Relaxed surfaces of CaNi4In6 (P-6m2)

Miller indices refer to the conventional cell with roughly a = 7.6 Å, c = 4.1 Å. A slab's termination, or an adsorbate's site, needn't be the most stable one. Unless it was free, the lattice is the bulk crystal's, which may come from another functional.

A (20-21) slab (4 Ca, 24 In and 16 Ni atoms), relaxed in r2SCAN with the first 20 atoms held:
44
Lattice="7.4531 0 0 3.7265 10.6944 0 0 0 24.568" pbc="T T F"
In 7.453 9.994 10.252
In 2.146 4.351 10.642
In 5.307 4.351 10.642
In 3.727 7.053 10.605
Ca 7.453 6.799 10.941
In 1.498 1.324 11.109
In 5.955 1.324 11.109
Ni 5.001 9.353 11.099
Ni 9.905 9.353 11.099
Ni 7.453 3.39 11.912
Ni 3.727 5.5 12.656
In 3.727 2.699 12.825
In 5.307 7.751 13.216
In 9.599 7.751 13.216
In 3.727 10.453 13.178
Ca 7.453 10.198 13.514
Ni 1.275 2.058 13.672
Ni 6.178 2.058 13.672
In 5.955 4.724 13.682
In 8.951 4.724 13.682
In 7.453 6.704 7.693
Ni 7.453 9.504 7.723
In 3.727 3.845 7.925
In 2.17 0.956 7.997
In 5.283 0.956 7.997
In 5.196 8.613 8.449
In 9.71 8.613 8.449
Ca 7.453 3.431 8.473
Ni 2.351 5.979 8.611
Ni 5.102 5.979 8.611
Ni 7.453 0.004 9.3
Ni 3.727 2.185 10.116
Ni 7.453 6.834 14.411
Ni 3.727 8.871 15.237
In 1.462 0.422 15.841
In 5.991 0.422 15.841
In 3.727 6.124 15.77
Ca 3.727 2.843 15.945
In 7.453 3.131 15.971
Ni 6.266 5.499 16.075
Ni 8.64 5.499 16.075
In 5.973 8.1 16.28
In 8.934 8.1 16.28
Ni 7.453 10.194 16.39
